Relaxed crystal structures

As2Te3 (C2/m), relaxed in r2SCAN:
{"group": "C2/m", "cell": {"a": 15.038, "b": 4.029, "c": 10.194, "beta": 93.98}, "sites": [["As", "4i", 0.6215, 0, 0.4333], ["As", "4i", 0.2074, 0, 0.1408], ["Te", "4i", 0.0407, 0, 0.2892], ["Te", "4i", 0.7776, 0, 0.332], ["Te", "4i", 0.368, 0, 0.0279]]}

GeAs2Te4 (R-3m), relaxed in r2SCAN:
{"group": "R-3m", "cell": {"a": 4.107, "c": 41.161}, "sites": [["Ge", "3a", 0, 0, 0], ["As", "6c", 0, 0, 0.4213], ["Te", "6c", 0, 0, 0.1257], ["Te", "6c", 0, 0, 0.2907]]}

NaAsTe2 (Cc), relaxed in r2SCAN:
{"group": "Cc", "cell": {"a": 13.925, "b": 6.402, "c": 6.319, "beta": 111.47}, "sites": [["Na", "4a", 0.238, 0.2748, 0.697], ["As", "4a", 0.0342, 0.2044, 0.0561], ["Te", "4a", 0.9891, 0.1952, 0.4349], ["Te", "4a", 0.2311, 0.2281, 0.1905]]}

LiAsTe2 (Cc), relaxed in r2SCAN:
{"group": "Cc", "cell": {"a": 13.444, "b": 5.972, "c": 6.013, "beta": 112.59}, "sites": [["Li", "4a", 0.24, 0.2707, 0.7], ["As", "4a", 0.0243, 0.2125, 0.0361], ["Te", "4a", 0.9808, 0.2258, 0.4365], ["Te", "4a", 0.2302, 0.2357, 0.1846]]}

KAsTe2 (C2/c), relaxed in r2SCAN:
{"group": "C2/c", "cell": {"a": 9.076, "b": 10.646, "c": 7.453, "beta": 119.06}, "sites": [["K", "4e", 0, 0.6516, 0.25], ["As", "4e", 0, 0.0621, 0.25], ["Te", "8f", 0.7892, 0.9161, 0.2965]]}

KAsTe3 (P1), relaxed in r2SCAN:
{"group": "P1", "cell": {"a": 6.343, "b": 6.24, "c": 6.392, "alpha": 92.1, "beta": 98.83, "gamma": 127.36}, "sites": [["K", "1a", 0.782, 0.534, 0.532], ["As", "1a", 0.143, 0.2897, 0.0462], ["Te", "1a", 0.2829, 0.7902, 0.0623], ["Te", "1a", 0.6341, 0.9694, 0.7925], ["Te", "1a", 0.0785, 0.207, 0.4251]]}

NaAsTe2 (C2/c), relaxed in r2SCAN:
{"group": "C2/c", "cell": {"a": 8.576, "b": 9.332, "c": 7.405, "beta": 121.34}, "sites": [["Na", "4e", 0, 0.6377, 0.25], ["As", "4e", 0, 0.072, 0.25], ["Te", "8f", 0.7751, 0.8985, 0.2827]]}
